Relaxed structures: Ia-3 Mg3P2(110) on I4/mcm BaTe2(112)

2 cells of Mg3P2(110) on 3 of BaTe2(112), with [001] along [1-31]; the film is strained by +4.3% and −1.9% in the plane and −0.6% along its normal. The learned potential PET-MAD placed the film on the substrate, for up to three pairs of terminations. DFT then relaxed up to 6 Å on each side of the interface, with the rest of the substrate held and the rest of the film rigid, and the same atoms of each slab alone.

The interface (42 Ba, 120 Mg, 80 P and 84 Te atoms), relaxed in r2SCAN+rVV10:
326
Lattice="6.7786 10.1912 0 -13.5571 10.1912 0 0 0 57.6" pbc="T T F"
Te -7.878 7.645 7.217
Te -1.099 7.645 7.217
Te -7.877 17.836 7.217
Te -2.263 3.946 8.14
Te -9.04 11.343 8.14
Te -2.261 11.343 8.14
Te 4.517 11.343 8.14
Te -9.041 14.137 8.14
Te -2.263 14.137 8.14
Ba -5.691 5.148 8.285
Ba 1.087 5.148 8.285
Ba -12.468 10.141 8.287
Ba -5.689 10.141 8.287
Ba 1.089 10.141 8.287
Ba -5.691 15.339 8.285
Te -9.965 7.648 9.042
Te -3.186 7.648 9.042
Te 3.592 7.648 9.042
Te -11.804 12.741 10.593
Te -5.025 12.741 10.593
Te 1.753 12.741 10.593
Ba -2.655 5.083 11.532
Ba -9.432 10.207 11.533
Ba -2.653 10.207 11.533
Ba 4.126 10.207 11.533
Ba -9.434 15.275 11.532
Ba -2.655 15.274 11.532
Te -6.032 6.253 11.557
Te 0.747 6.253 11.557
Te -6.03 9.028 11.558
Te 0.749 9.028 11.558
Te -6.032 16.444 11.557
Te -6.03 19.22 11.558
Te -0.317 2.548 12.465
Te -7.096 12.739 12.465
Te -0.317 12.739 12.465
Te -8.828 7.643 13.984
Te -2.049 7.643 13.984
Te 4.73 7.643 13.984
Te -3.098 3.944 14.905
Ba -6.488 5.096 14.905
Ba 0.291 5.096 14.905
Ba -13.266 10.191 14.905
Ba -6.488 10.191 14.905
Ba 0.291 10.191 14.905
Te -9.877 11.343 14.905
Te -3.098 11.343 14.905
Te 3.68 11.343 14.905
Te -9.877 14.135 14.905
Te -3.098 14.135 14.905
Ba -6.488 15.287 14.905
Te -4.148 7.643 15.826
Te 2.631 7.643 15.826
Te -4.148 17.835 15.826
Te 0.899 2.548 17.345
Te -5.879 12.739 17.345
Te 0.899 12.739 17.345
Ba -3.54 5.096 18.265
Ba 3.239 5.096 18.265
Te -6.929 6.247 18.265
Te -0.15 6.247 18.265
Te -6.929 9.04 18.265
Te -0.15 9.04 18.265
Ba -10.318 10.191 18.265
Ba -3.54 10.191 18.265
Ba 3.239 10.191 18.265
Ba -3.54 15.287 18.265
Te -6.929 16.439 18.265
Te -6.929 19.231 18.265
Te -1.2 2.548 19.186
Te -7.978 12.739 19.186
Te -1.2 12.739 19.186
Te -9.71 7.643 20.705
Te -2.931 7.643 20.705
Te 3.847 7.643 20.705
Te -3.981 3.944 21.626
Ba -0.592 5.096 21.626
Ba -7.37 10.191 21.626
Ba -0.592 10.191 21.626
Ba 6.187 10.191 21.626
Te -10.759 11.343 21.626
Te -3.981 11.343 21.626
Te 2.798 11.343 21.626
Te -10.759 14.135 21.626
Te -3.981 14.135 21.626
Ba -7.37 15.287 21.626
Ba -0.592 15.287 21.626
Te -5.03 7.643 22.546
Te 1.748 7.643 22.546
Te -5.03 17.835 22.546
Te 0.017 2.548 24.065
Te -6.762 12.739 24.065
Te 0.017 12.739 24.065
Ba 2.442 10.189 24.766
Ba -11.148 10.227 24.945
Ba -4.575 15.215 24.892
Ba 2.311 5.167 24.985
Te -1.06 6.244 24.984
Te -0.973 9.032 24.984
Te 5.756 9.09 25.034
Te -7.706 9.198 24.996
Te -7.891 16.49 25.009
Ba -4.504 5.208 25.217
Te -8.006 6.412 25.183
Ba -4.354 10.117 25.242
Te -2.166 12.753 25.79
Te -8.927 13.022 25.834
Te -2.135 2.531 25.902
Te -3.662 17.665 27.141
Te 2.691 7.857 27.304
Te -3.705 7.443 28.023
Ba -0.086 10.844 28.026
Te -5.591 13.082 28.037
Te -11.945 11.35 28.171
Ba -1.038 4.701 28.33
Te 2.562 3.96 28.414
Ba 5.016 10.088 28.449
Ba -8.341 10.804 28.387
Ba -7.92 15.706 28.449
Ba -2.591 14.743 28.543
Te -3.518 10.168 28.689
Te 2.854 12.654 28.755
Te -5.716 18.578 28.896
Te -5.857 4.493 28.971
Te 0.5 7.61 28.987
Te -7.532 7.497 29.328
Mg -5.31 13.272 30.887
Mg -3.694 7.731 31.002
Mg -12.16 10.852 30.983
P -2.499 5.541 31.149
P 4.155 8.293 31.128
Mg -2.168 10.937 31.114
P -6.057 15.707 31.083
Mg -2.203 3.056 31.245
Mg 1.694 8.784 31.237
P 0.354 3.05 31.272
Mg -10.665 13.47 31.333
P -6.176 8.001 31.402
P -9.657 10.989 31.425
P 0.362 10.97 31.364
P -2.752 13.442 31.4
Mg -0.199 13.511 31.422
Mg -8.648 8.711 31.535
Mg -6.973 17.968 31.584
Mg -0.147 5.501 31.852
Mg -3.771 15.735 31.99
P -3.069 9.577 33.03
Mg 3.32 6.794 33.064
P -6.362 19.897 33.137
Mg -5.631 9.769 33.23
Mg 4.582 9.75 33.202
Mg -7.001 14.792 33.188
Mg -3.579 4.738 33.255
Mg -7.058 6.588 33.284
P 0.786 7.316 33.294
P -6.05 12.301 33.265
P -9.559 7.304 33.417
Mg -0.561 9.563 33.394
Mg -8.531 12.036 33.422
Mg 1.555 11.96 33.442
P -9.556 14.502 33.437
Mg -0.18 2.052 33.53
Mg -10.701 9.699 33.517
Mg -3.486 12.199 33.546
P 4.006 12.258 33.483
P 0.691 14.469 33.59
Mg -0.262 5.856 35.174
P -6.061 8.101 35.231
P 4.14 8.112 35.232
Mg -3.471 8.252 35.178
Mg -6.853 18.44 35.205
Mg -3.715 16.001 35.264
Mg -10.716 13.232 35.393
Mg -0.541 13.191 35.434
P -2.815 5.736 35.484
Mg -8.513 8.439 35.526
Mg 1.667 8.416 35.476
P -9.587 10.839 35.475
P 0.501 10.782 35.454
P -6.254 15.875 35.453
Mg -2.216 3.204 35.733
P 0.373 3.341 35.664
Mg -5.605 13.334 35.667
P -3.018 13.516 35.674
Mg -8.81 15.822 35.697
Mg -5.355 5.618 35.75
P 0.438 7.099 37.361
Mg -5.578 9.363 37.406
Mg 4.59 9.363 37.406
Mg -8.527 12.041 37.432
Mg 1.641 12.041 37.432
P -2.951 17.291 37.361
P -2.988 9.291 37.543
Mg -10.688 9.624 37.47
Mg -0.52 9.624 37.47
P -6.377 19.482 37.543
Mg -0.065 1.656 37.638
Mg -3.455 11.847 37.638
P -9.728 14.357 37.573
P 0.44 14.357 37.573
Mg 1.308 4.687 37.718
Mg -2.074 6.766 37.684
Mg -2.081 14.878 37.718
Mg -5.463 16.958 37.684
P -6.05 11.927 37.755
P 4.118 11.927 37.755
Mg -5.486 5.733 39.382
Mg -8.876 15.924 39.382
Mg -8.746 8.088 39.459
Mg 1.422 8.088 39.459
P -9.478 10.688 39.475
P 0.69 10.688 39.475
Mg -1.988 3.462 39.579
Mg -5.377 13.653 39.579
P 0.556 3.163 39.663
P -6.223 8.26 39.663
P 3.945 8.26 39.663
Mg -10.456 13.061 39.748
Mg -0.288 13.061 39.748
P -2.833 13.354 39.663
P -2.966 5.833 39.849
P -6.355 16.024 39.849
Mg -3.7 8.431 39.866
Mg -6.956 10.785 39.944
Mg 3.211 10.785 39.944
Mg -7.089 18.622 39.866
Mg -0.195 1.641 41.609
Mg -10.376 9.756 41.64
Mg -0.208 9.756 41.64
Mg -3.585 11.832 41.609
P -9.785 14.787 41.573
P 0.383 14.787 41.573
Mg 1.178 4.674 41.687
Mg -2.212 14.865 41.687
P -2.718 2.164 41.752
P -9.46 7.23 41.781
P 0.708 7.23 41.781
P -6.108 12.355 41.752
Mg -3.919 4.479 41.894
Mg -1.761 6.899 41.854
Mg -6.869 7.158 41.918
Mg 3.299 7.158 41.918
Mg -7.309 14.67 41.894
Mg -5.15 17.091 41.854
P -2.719 9.422 41.966
P -6.109 19.613 41.966
Mg -7.071 10.894 43.588
Mg 3.097 10.894 43.588
Mg -10.254 13.354 43.625
Mg -0.086 13.354 43.625
P 0.718 3.016 43.658
P -2.671 13.207 43.658
Mg -3.915 8.119 43.833
Mg -7.304 18.31 43.833
Mg -1.752 3.303 43.903
P -2.832 5.713 43.867
P -9.612 10.807 43.866
P 0.556 10.807 43.866
Mg -5.141 13.494 43.903
P -6.221 15.904 43.867
Mg -8.968 8.259 44.109
Mg 1.2 8.259 44.109
P -6.385 8.407 44.076
P 3.783 8.407 44.076
Mg -12.154 10.721 44.148
Mg -1.986 10.721 44.148
Mg 1.2 4.314 45.786
Mg -1.722 6.966 45.819
P -6.35 12.174 45.765
P 3.817 12.174 45.765
Mg -2.189 14.505 45.786
Mg -5.112 17.157 45.819
Mg -3.922 4.544 45.862
P -9.767 14.372 45.931
P 0.401 14.372 45.931
Mg -7.311 14.736 45.862
Mg -6.851 6.731 46.001
Mg 3.317 6.731 46.001
P -2.938 9.266 45.976
P -6.327 19.457 45.976
P 0.744 6.831 46.133
Mg -5.47 9.744 46.106
Mg 4.697 9.744 46.106
Mg -8.867 11.835 46.121
Mg 1.301 11.835 46.121
P -2.646 17.022 46.133
Mg -1.965 3.045 47.805
Mg -12.312 10.877 47.79
Mg -2.145 10.877 47.79
Mg -5.354 13.237 47.805
P -2.679 5.64 47.855
P -6.069 15.831 47.855
P 0.551 3.216 48.04
P -2.838 13.407 48.04
P -6.189 8.159 48.095
P 3.978 8.159 48.095
Mg -8.752 8.467 48.073
Mg 1.416 8.467 48.073
Mg -3.647 7.998 48.187
Mg -7.036 18.189 48.187
P -9.777 10.871 48.322
P 0.391 10.871 48.322
Mg -10.486 13.559 48.282
Mg -0.318 13.559 48.282
Mg -0.169 5.732 48.427
Mg -3.558 15.923 48.427
Mg -5.594 10.046 49.618
Mg 4.574 10.046 49.618
Mg -3.815 4.593 49.791
Mg -7.204 14.785 49.791
Mg -7.171 6.434 49.878
Mg 2.997 6.434 49.878
P -3.102 9.79 49.998
P -6.491 19.981 49.998
Mg -0.197 2.046 50.138
Mg -10.897 9.162 50.053
Mg -0.729 9.162 50.053
Mg -8.554 12.18 50.096
Mg -3.586 12.238 50.138
Mg 1.614 12.18 50.096
P -2.682 2.251 50.158
P -9.485 7.211 50.208
P 0.683 7.21 50.208
P -6.072 12.442 50.158
P -9.538 14.446 50.414
P 0.63 14.446 50.414

The strained slab of Ia-3 Mg3P2(110) alone (120 Mg and 80 P atoms), relaxed in r2SCAN+rVV10:
200
Lattice="6.7786 10.1912 0 -13.5571 10.1912 0 0 0 33.6" pbc="T T F"
P -2.695 5.505 7.096
P -6.085 15.696 7.096
Mg -2.019 3.148 7.248
P -6.193 8.236 7.244
P 3.974 8.236 7.244
Mg -12.262 10.971 7.238
Mg -2.094 10.971 7.238
Mg -5.408 13.339 7.248
P 0.493 3.145 7.315
P -2.897 13.336 7.315
Mg -8.471 8.924 7.462
Mg 1.697 8.925 7.462
P -9.789 11.023 7.45
P 0.379 11.024 7.45
Mg -3.85 7.626 7.574
Mg -7.24 17.817 7.573
Mg -10.623 13.427 7.708
Mg -0.455 13.427 7.708
Mg -0.341 5.572 7.821
Mg -3.731 15.763 7.821
P -3.042 9.609 9.118
P -6.431 19.8 9.118
Mg -6.94 6.766 9.156
Mg 3.228 6.766 9.156
Mg -5.652 9.717 9.236
Mg 4.516 9.717 9.236
Mg -3.597 4.671 9.281
P -9.492 7.313 9.316
P 0.675 7.313 9.316
Mg -6.986 14.862 9.281
P -2.722 2.09 9.45
Mg -10.723 9.62 9.508
Mg -0.555 9.62 9.508
Mg -8.577 12.002 9.505
Mg 1.59 12.002 9.505
P -6.112 12.281 9.45
Mg -0.153 2.036 9.597
Mg -3.542 12.227 9.597
P -9.516 14.524 9.623
P 0.652 14.524 9.623
Mg -0.306 5.854 11.228
Mg -3.695 16.046 11.228
P -6.065 8.116 11.313
P 4.103 8.116 11.313
Mg -3.498 8.255 11.261
Mg -6.887 18.446 11.261
P -2.852 5.726 11.526
Mg -8.527 8.417 11.529
Mg 1.641 8.417 11.529
P -9.639 10.812 11.518
P 0.529 10.812 11.518
Mg -10.72 13.22 11.491
Mg -0.552 13.22 11.491
P -6.241 15.917 11.526
P 0.363 3.346 11.714
P -3.026 13.537 11.714
Mg -2.223 3.197 11.767
Mg -5.408 5.66 11.797
Mg -5.612 13.388 11.767
Mg -8.797 15.851 11.797
P 0.43 7.111 13.409
P -2.96 17.302 13.409
Mg -5.586 9.374 13.455
Mg 4.582 9.374 13.455
Mg -10.696 9.635 13.519
Mg -0.529 9.635 13.519
Mg -8.535 12.053 13.481
Mg 1.633 12.053 13.481
P -2.997 9.303 13.591
P -9.736 14.369 13.622
P 0.431 14.369 13.622
P -6.386 19.494 13.591
Mg -0.074 1.668 13.687
Mg -2.082 6.778 13.732
Mg -3.463 11.859 13.687
Mg -5.472 16.969 13.732
Mg 1.3 4.699 13.766
P -6.058 11.938 13.803
P 4.11 11.938 13.803
Mg -2.089 14.89 13.766
Mg -5.495 5.744 15.431
Mg -8.884 15.935 15.431
Mg -8.754 8.1 15.508
Mg 1.414 8.1 15.508
P -9.486 10.7 15.524
P 0.681 10.7 15.524
Mg -1.996 3.473 15.628
Mg -5.386 13.664 15.628
P 0.548 3.174 15.712
P -6.232 8.271 15.711
P 3.936 8.271 15.711
P -2.841 13.366 15.712
Mg -10.465 13.073 15.797
Mg -0.297 13.073 15.797
P -2.974 5.844 15.897
Mg -3.709 8.442 15.914
P -6.364 16.035 15.897
Mg -7.098 18.634 15.914
Mg -6.965 10.797 15.993
Mg 3.203 10.797 15.993
P -9.794 14.799 17.622
P 0.374 14.799 17.622
Mg -0.204 1.653 17.657
Mg 1.169 4.685 17.736
Mg -10.384 9.768 17.689
Mg -0.216 9.768 17.689
Mg -3.593 11.844 17.657
Mg -2.22 14.877 17.736
P -2.727 2.175 17.801
P -9.468 7.242 17.83
P 0.7 7.242 17.83
P -6.116 12.367 17.801
Mg -3.928 4.49 17.942
Mg -1.77 6.911 17.903
Mg -7.317 14.682 17.942
Mg -5.159 17.102 17.903
Mg -6.877 7.17 17.967
Mg 3.29 7.17 17.967
P -2.728 9.433 18.015
P -6.117 19.624 18.015
Mg -7.079 10.906 19.636
Mg 3.089 10.906 19.636
P 0.71 3.028 19.707
P -2.679 13.219 19.707
Mg -10.262 13.365 19.673
Mg -0.094 13.365 19.673
P -2.841 5.724 19.916
Mg -3.923 8.131 19.882
P -9.621 10.819 19.915
P 0.547 10.819 19.915
P -6.23 15.915 19.916
Mg -7.313 18.322 19.882
Mg -1.76 3.315 19.952
Mg -5.149 13.506 19.952
P -6.393 8.419 20.125
P 3.774 8.419 20.125
Mg -8.976 8.271 20.158
Mg 1.191 8.271 20.158
Mg -12.162 10.732 20.196
Mg -1.994 10.732 20.196
Mg 1.191 4.325 21.834
P -6.359 12.186 21.814
P 3.809 12.186 21.814
Mg -2.198 14.517 21.834
Mg -3.93 4.556 21.911
Mg -1.731 6.977 21.868
Mg -7.32 14.747 21.911
Mg -5.12 17.168 21.868
Mg -6.859 6.743 22.049
Mg 3.309 6.743 22.049
P -2.946 9.277 22.024
P -9.775 14.384 21.98
P 0.393 14.384 21.98
P -6.335 19.468 22.024
P 0.735 6.842 22.182
Mg -5.479 9.756 22.155
Mg 4.689 9.756 22.155
Mg -8.875 11.847 22.17
Mg 1.293 11.847 22.17
P -2.654 17.034 22.182
Mg -12.321 10.888 23.839
Mg -2.153 10.888 23.839
Mg -1.973 3.057 23.854
P -2.688 5.651 23.904
Mg -5.362 13.248 23.854
P -6.077 15.843 23.904
P 0.542 3.227 24.088
P -6.198 8.171 24.144
P 3.97 8.171 24.144
Mg -8.76 8.479 24.121
Mg 1.408 8.479 24.121
P -2.847 13.418 24.088
Mg -3.655 8.01 24.235
Mg -7.044 18.201 24.235
Mg -10.494 13.571 24.33
Mg -0.326 13.571 24.33
P -9.785 10.883 24.37
P 0.383 10.883 24.37
Mg -0.177 5.743 24.476
Mg -3.566 15.935 24.476
Mg -5.602 10.058 25.667
Mg 4.565 10.058 25.667
Mg -3.823 4.605 25.84
Mg -7.213 14.796 25.84
Mg -7.179 6.446 25.927
Mg 2.989 6.446 25.927
P -3.111 9.801 26.047
P -6.5 19.992 26.047
Mg -10.905 9.174 26.102
Mg -0.737 9.174 26.102
Mg -8.563 12.192 26.144
Mg 1.605 12.191 26.144
Mg -0.205 2.058 26.187
P -2.691 2.263 26.207
Mg -3.594 12.249 26.187
P -6.08 12.454 26.207
P -9.493 7.222 26.257
P 0.674 7.222 26.257
P -9.547 14.457 26.463
P 0.621 14.457 26.463

The interface (42 Ba, 120 Mg, 80 P and 84 Te atoms), relaxed in r2SCAN+rVV10:
326
Lattice="6.7786 10.1912 0 -13.5571 10.1912 0 0 0 57.6" pbc="T T F"
Te -7.878 7.645 7.183
Te -1.099 7.645 7.183
Te -7.877 17.836 7.183
Te -2.263 3.946 8.107
Te -9.04 11.343 8.106
Te -2.261 11.343 8.106
Te 4.517 11.343 8.106
Te -9.041 14.137 8.107
Te -2.263 14.137 8.107
Ba -5.691 5.148 8.251
Ba 1.087 5.148 8.251
Ba -12.468 10.141 8.253
Ba -5.689 10.141 8.253
Ba 1.089 10.141 8.253
Ba -5.691 15.339 8.251
Te -9.965 7.648 9.008
Te -3.186 7.648 9.008
Te 3.592 7.648 9.008
Te -11.804 12.741 10.559
Te -5.025 12.741 10.559
Te 1.753 12.741 10.559
Ba -2.655 5.083 11.498
Te -6.032 6.253 11.523
Te 0.747 6.253 11.523
Te -6.03 9.028 11.524
Te 0.749 9.028 11.524
Ba -9.432 10.207 11.499
Ba -2.653 10.207 11.499
Ba 4.126 10.207 11.499
Ba -9.434 15.275 11.498
Ba -2.655 15.274 11.498
Te -6.032 16.444 11.523
Te -6.03 19.22 11.524
Te -0.317 2.548 12.431
Te -7.096 12.739 12.431
Te -0.317 12.739 12.431
Te -8.828 7.643 13.95
Te -2.049 7.643 13.95
Te 4.73 7.643 13.95
Te -3.098 3.944 14.871
Ba -6.488 5.096 14.871
Ba 0.291 5.096 14.871
Ba -13.266 10.191 14.871
Ba -6.488 10.191 14.871
Ba 0.291 10.191 14.871
Te -9.877 11.343 14.871
Te -3.098 11.343 14.871
Te 3.68 11.343 14.871
Te -9.877 14.135 14.871
Te -3.098 14.135 14.871
Ba -6.488 15.287 14.871
Te -4.148 7.643 15.792
Te 2.631 7.643 15.792
Te -4.148 17.835 15.792
Te 0.899 2.548 17.311
Te -5.879 12.739 17.311
Te 0.899 12.739 17.311
Ba -3.54 5.096 18.231
Ba 3.239 5.096 18.231
Te -6.929 6.247 18.231
Te -0.15 6.247 18.231
Te -6.929 9.04 18.231
Te -0.15 9.04 18.231
Ba -10.318 10.191 18.231
Ba -3.54 10.191 18.231
Ba 3.239 10.191 18.231
Ba -3.54 15.287 18.231
Te -6.929 16.439 18.231
Te -6.929 19.231 18.231
Te -1.2 2.548 19.152
Te -7.978 12.739 19.152
Te -1.2 12.739 19.152
Te -9.71 7.643 20.671
Te -2.931 7.643 20.671
Te 3.847 7.643 20.671
Te -3.981 3.944 21.592
Ba -0.592 5.096 21.592
Ba -7.37 10.191 21.592
Ba -0.592 10.191 21.592
Ba 6.187 10.191 21.592
Te -10.759 11.343 21.592
Te -3.981 11.343 21.592
Te 2.798 11.343 21.592
Te -10.759 14.135 21.592
Te -3.981 14.135 21.592
Ba -7.37 15.287 21.592
Ba -0.592 15.287 21.592
Te -5.03 7.643 22.512
Te 1.748 7.643 22.512
Te -5.03 17.835 22.512
Te 0.017 2.548 24.032
Te -6.762 12.739 24.032
Te 0.017 12.739 24.032
Ba -4.429 10.178 24.786
Ba 2.259 5.038 24.893
Te -7.798 6.246 24.88
Te -7.805 9.029 24.907
Te 5.789 9.147 24.893
Ba -4.406 5.146 24.996
Te -1.004 9.08 24.977
Ba 2.373 10.23 24.978
Te -7.934 16.544 25.048
Te -1.063 6.283 25.134
Ba -11.228 10.121 25.067
Ba -4.467 15.372 25.068
Te -8.951 12.732 25.758
Te -2.195 12.672 25.758
Te -1.98 2.935 26.008
Te 3.206 7.44 27.261
Te -3.974 7.766 27.293
Te -3.699 17.817 27.613
Te -4.944 11.34 27.938
Te 1.974 3.849 28.247
Ba -8.267 10.226 28.222
Ba 5.068 10.506 28.206
Ba -1.499 15.131 28.166
Ba -1.702 10.216 28.26
Te 1.684 11.439 28.319
Ba -8.274 14.881 28.292
Te -4.083 4.049 28.452
Te -4.933 14.075 28.54
Ba -1.04 5.727 28.722
Te -11.782 11.288 28.666
Te 1.215 8.504 28.938
Te -6.165 7.485 29.007
Te -7.266 17.831 29.532
Mg -3.811 17.522 30.375
P -2.348 8.342 30.979
Mg -3.262 3.246 31.2
Mg -6.352 5.33 31.246
Mg 2.101 10.805 31.238
Mg -6.039 13.393 31.174
P -2.027 16.014 31.159
Mg -4.936 8.488 31.31
P 4.674 11.084 31.317
P -8.664 13.117 31.321
P 1.082 5.845 31.351
Mg -13.022 10.986 31.365
P -5.78 18.651 31.424
Mg -10.203 15.147 31.461
P -5.292 10.992 31.568
P 1.058 13.143 31.641
Mg 0.001 8.067 31.679
Mg 5.004 8.606 31.784
Mg -2.865 10.514 32.079
Mg -7.625 10.861 32.107
Mg -2.902 6.904 33.086
Mg -2.95 14.646 33.066
Mg 0.213 4.438 33.163
P -5.497 6.793 33.174
Mg -8.057 7.183 33.207
P -2.324 4.375 33.34
Mg -10.123 11.894 33.308
P -8.929 16.791 33.266
Mg -6.31 17.018 33.261
P -9.163 9.513 33.402
P 1.241 9.48 33.357
P -5.501 14.587 33.386
Mg 2.147 6.966 33.452
Mg 0.081 11.839 33.506
P 0.971 1.991 33.579
Mg -8.02 14.337 33.608
Mg -1.641 1.844 33.655
Mg -4.862 4.25 33.722
Mg -4.948 12.09 33.848
P -2.369 12.191 33.778
P -2.275 15.991 35.263
P 0.973 5.738 35.376
Mg -5.01 8.005 35.356
Mg 5.167 7.954 35.392
Mg -10.082 8.266 35.43
Mg 0.08 8.272 35.427
Mg -7.973 10.659 35.403
Mg 2.272 10.685 35.413
P -2.405 7.942 35.457
P -9.114 13.018 35.498
P -5.785 18.115 35.53
Mg -1.546 5.425 35.619
Mg -12.994 10.488 35.573
P 1.073 12.982 35.61
Mg 1.912 3.352 35.674
Mg -2.864 10.479 35.69
P 4.747 10.547 35.7
Mg -4.772 15.616 35.666
P -5.469 10.555 35.772
Mg -1.442 13.589 35.756
Mg -4.892 4.387 37.356
Mg -8.152 6.743 37.433
Mg 2.016 6.743 37.433
P -8.884 9.343 37.449
P 1.284 9.343 37.449
Mg -8.282 14.579 37.356
P 1.15 1.817 37.637
Mg -1.394 2.116 37.553
P -5.629 6.915 37.637
P 4.539 6.915 37.637
P -2.239 12.009 37.637
Mg -4.783 12.307 37.553
Mg -9.862 11.716 37.722
Mg 0.306 11.716 37.722
P -2.372 4.487 37.822
Mg -3.106 7.086 37.84
P -5.761 14.679 37.822
Mg -6.495 17.277 37.84
Mg -6.362 9.44 37.918
Mg 3.805 9.44 37.918
P -9.191 13.442 39.547
P 0.976 13.442 39.547
Mg -9.782 8.411 39.614
Mg 0.386 8.411 39.614
Mg -13.158 10.487 39.583
Mg -2.991 10.487 39.583
Mg 1.772 3.329 39.661
P -5.514 11.01 39.727
P 4.654 11.01 39.727
Mg -1.618 13.52 39.661
Mg -1.167 5.554 39.828
P 1.302 5.885 39.755
Mg -4.557 15.745 39.828
P -2.087 16.076 39.755
Mg -3.325 3.134 39.867
Mg -6.275 5.813 39.892
P -2.126 8.076 39.94
Mg -6.715 13.325 39.867
Mg -9.664 16.004 39.892
P -5.515 18.267 39.94
Mg -6.477 9.549 41.562
Mg 3.691 9.549 41.562
P -12.245 11.862 41.633
P -2.077 11.862 41.633
Mg -9.66 12.008 41.599
Mg 0.508 12.008 41.599
P -2.238 4.367 41.841
Mg -3.321 6.774 41.807
P -9.018 9.462 41.84
P 1.15 9.462 41.84
P -5.628 14.559 41.841
Mg -6.71 16.965 41.807
Mg -1.158 1.958 41.877
Mg -4.547 12.149 41.877
P -5.791 7.062 42.05
P 4.377 7.062 42.05
Mg -8.374 6.914 42.083
Mg 1.794 6.914 42.083
Mg -11.56 9.375 42.122
Mg -1.392 9.375 42.122
P -5.746 10.85 43.744
P 4.421 10.85 43.744
Mg 1.795 2.922 43.79
Mg -1.154 5.6 43.815
Mg -1.594 13.113 43.79
Mg -4.543 15.791 43.815
Mg -3.316 3.183 43.854
P -9.173 13.041 43.926
P 0.995 13.041 43.926
Mg -6.705 13.374 43.854
Mg -6.25 5.406 44.022
P -2.356 7.916 43.957
Mg -9.639 15.597 44.022
P -5.745 18.107 43.957
P 1.323 5.486 44.138
Mg -4.876 8.437 44.101
Mg 5.292 8.437 44.101
Mg -8.258 10.517 44.067
Mg 1.909 10.517 44.067
P -2.066 15.677 44.138
Mg -1.373 1.647 45.843
Mg -11.671 9.483 45.766
Mg -1.503 9.483 45.766
Mg -4.763 11.838 45.843
P -2.108 4.242 45.869
P -5.497 14.434 45.869
P 1.144 1.82 46.029
P -5.651 6.908 46.032
P 4.517 6.908 46.032
Mg -8.198 7.236 45.95
Mg 1.97 7.236 45.95
P -2.246 12.011 46.029
Mg -3.097 6.621 46.092
Mg -6.486 16.812 46.092
P -9.163 9.594 46.209
P 1.005 9.594 46.209
Mg -9.889 12.148 46.244
Mg 0.278 12.148 46.244
Mg 0.44 4.354 46.314
Mg -2.95 14.545 46.314
P -2.423 8.344 47.933
P -5.812 18.535 47.933
Mg -3.068 3.228 47.984
Mg -6.393 5.379 47.994
Mg -6.457 13.419 47.984
Mg -9.782 15.57 47.994
Mg -5 8.386 48.065
Mg 5.168 8.386 48.065
P -5.517 10.917 48.136
P 4.651 10.917 48.136
P 1.259 5.961 48.192
P -2.13 16.153 48.192
Mg 0.479 0.737 48.311
Mg -7.984 10.572 48.315
Mg 2.184 10.572 48.315
Mg -2.91 10.928 48.311
Mg -10.119 8.299 48.352
Mg 0.049 8.299 48.352
P -8.998 13.103 48.438
P 1.17 13.103 48.438
Mg 0.277 4.254 49.72
Mg -2.889 6.648 49.685
Mg -3.113 14.445 49.72
Mg -6.278 16.839 49.685
P -5.39 6.71 50.053
Mg -7.71 7.475 50.05
Mg 2.458 7.475 50.05
Mg -10.331 11.521 50.079
Mg -0.163 11.521 50.079
P -8.779 16.901 50.053
P -2.244 4.286 50.213
P -5.634 14.477 50.213
Mg -1.483 1.873 50.319
Mg -4.714 4.34 50.306
P -9.039 9.459 50.294
P 1.129 9.459 50.294
Mg -4.872 12.064 50.319
Mg -8.104 14.531 50.306
P 0.934 1.99 50.451
P -2.456 12.181 50.451
